Relaxed surfaces of SbCa2Pd2 (Immm)

Miller indices refer to the conventional cell with roughly a = 8.7 Å, b = 5.7 Å, c = 4.6 Å. A slab's termination, or an adsorbate's site, needn't be the most stable one. Unless it was free, the lattice is the bulk crystal's, which may come from another functional.

A (100) slab (4 Ca, 4 Pd and 2 Sb atoms), relaxed in RPBE:
10
Lattice="4.6164 0 0 0 5.8642 0 0 0 22.9565" pbc="T T F"
Ca 0 2.932 7.763
Sb 0 0 9.183
Pd 2.308 1.526 9.189
Pd 2.308 4.338 9.189
Ca 0 2.932 11.095
Ca 2.308 0 11.861
Pd 0 1.406 13.768
Sb 2.308 2.932 13.774
Pd 0 4.458 13.768
Ca 2.308 0 15.193

A (100) slab with H added as an adsorbate (8 Ca, 1 H, 8 Pd and 4 Sb atoms), relaxed in RPBE with the first 12 atoms held:
21
Lattice="4.6164 5.8642 0 -4.6164 5.8642 0 0 0 22.9565" pbc="T T F"
Ca 0 2.932 6.513
Ca 0 8.796 6.513
Sb 0 0 7.933
Pd -2.308 4.338 7.939
Pd 2.308 4.338 7.939
Sb 0 5.864 7.933
Pd -2.308 7.39 7.939
Pd 2.308 7.39 7.939
Ca 0 2.932 9.845
Ca 0 8.796 9.845
Ca -2.308 5.864 10.611
Ca 2.308 5.864 10.611
Pd 0 1.415 12.319
Pd 0 10.314 12.319
Sb -2.308 2.932 12.513
Sb 2.308 2.932 12.513
Pd 0 4.459 12.577
Pd 0 7.27 12.577
Ca -2.716 5.864 14.158
Ca 2.716 5.864 14.158
H 0 0 15.395

A (100) slab with H added as an adsorbate (8 Ca, 1 H, 8 Pd and 4 Sb atoms), relaxed in RPBE with the first 12 atoms held:
21
Lattice="4.6164 5.8642 0 -4.6164 5.8642 0 0 0 22.9565" pbc="T T F"
Ca 0 2.932 6.513
Ca 0 8.796 6.513
Sb 0 0 7.933
Pd -2.308 4.338 7.939
Pd 2.308 4.338 7.939
Sb 0 5.864 7.933
Pd -2.308 7.39 7.939
Pd 2.308 7.39 7.939
Ca 0 2.932 9.845
Ca 0 8.796 9.845
Ca -2.308 5.864 10.611
Ca 2.308 5.864 10.611
Sb -2.308 2.932 12.414
Sb 2.308 2.932 12.414
Pd 0 4.456 12.513
Pd 0 7.272 12.513
Pd 0 1.476 12.752
Pd 0 10.253 12.752
H 0 0 13.708
Ca -2.17 5.864 13.996
Ca 2.17 5.864 13.996

A (100) slab (8 Ca, 8 Pd and 4 Sb atoms), relaxed in RPBE with the first 12 atoms held:
20
Lattice="4.6164 5.8642 0 -4.6164 5.8642 0 0 0 22.9565" pbc="T T F"
Ca 0 2.932 6.513
Ca 0 8.796 6.513
Sb 0 0 7.933
Pd -2.308 4.338 7.939
Pd 2.308 4.338 7.939
Sb 0 5.864 7.933
Pd -2.308 7.39 7.939
Pd 2.308 7.39 7.939
Ca 0 2.932 9.845
Ca 0 8.796 9.845
Ca -2.308 5.864 10.611
Ca 2.308 5.864 10.611
Pd 0 1.408 12.515
Sb -2.308 2.932 12.534
Sb 2.308 2.932 12.534
Pd 0 4.454 12.516
Pd 0 7.275 12.516
Pd 0 10.32 12.515
Ca -2.306 5.864 13.936
Ca 2.306 5.864 13.936

A (100) slab with CO added as an adsorbate (1 C, 8 Ca, 1 O, 8 Pd and 4 Sb atoms), relaxed in RPBE with the first 12 atoms held:
22
Lattice="4.6164 5.8642 0 -4.6164 5.8642 0 0 0 22.9565" pbc="T T F"
Ca 0 2.932 6.513
Ca 0 8.796 6.513
Sb 0 0 7.933
Pd -2.308 4.338 7.939
Pd 2.308 4.338 7.939
Sb 0 5.864 7.933
Pd -2.308 7.39 7.939
Pd 2.308 7.39 7.939
Ca 0 2.932 9.845
Ca 0 8.796 9.845
Ca -2.308 5.864 10.611
Ca 2.308 5.864 10.611
Sb -2.293 2.948 12.391
Sb -2.277 8.8 12.427
Pd 0.03 1.447 12.494
Pd 0.026 7.298 12.504
Pd 0.011 10.344 12.48
Pd 0.03 4.481 12.916
Ca -2.408 5.879 14.037
Ca 2.472 5.935 14.032
C -0.118 5.235 14.825
O 0.809 5.338 15.616

A (100) slab with CO added as an adsorbate (1 C, 8 Ca, 1 O, 8 Pd and 4 Sb atoms), relaxed in RPBE with the first 12 atoms held:
22
Lattice="4.6164 5.8642 0 -4.6164 5.8642 0 0 0 22.9565" pbc="T T F"
Ca 0 2.932 6.513
Ca 0 8.796 6.513
Sb 0 0 7.933
Pd -2.308 4.338 7.939
Pd 2.308 4.338 7.939
Sb 0 5.864 7.933
Pd -2.308 7.39 7.939
Pd 2.308 7.39 7.939
Ca 0 2.932 9.845
Ca 0 8.796 9.845
Ca -2.308 5.864 10.611
Ca 2.308 5.864 10.611
Sb -2.295 2.943 12.4
Sb -2.295 8.785 12.4
Pd 0.004 1.426 12.455
Pd 0.004 10.302 12.455
Pd 0.025 4.469 12.795
Pd 0.025 7.26 12.795
Ca -2.54 5.864 14.032
Ca 2.554 5.864 14.038
C -0.144 5.864 14.444
O 0.701 5.864 15.366
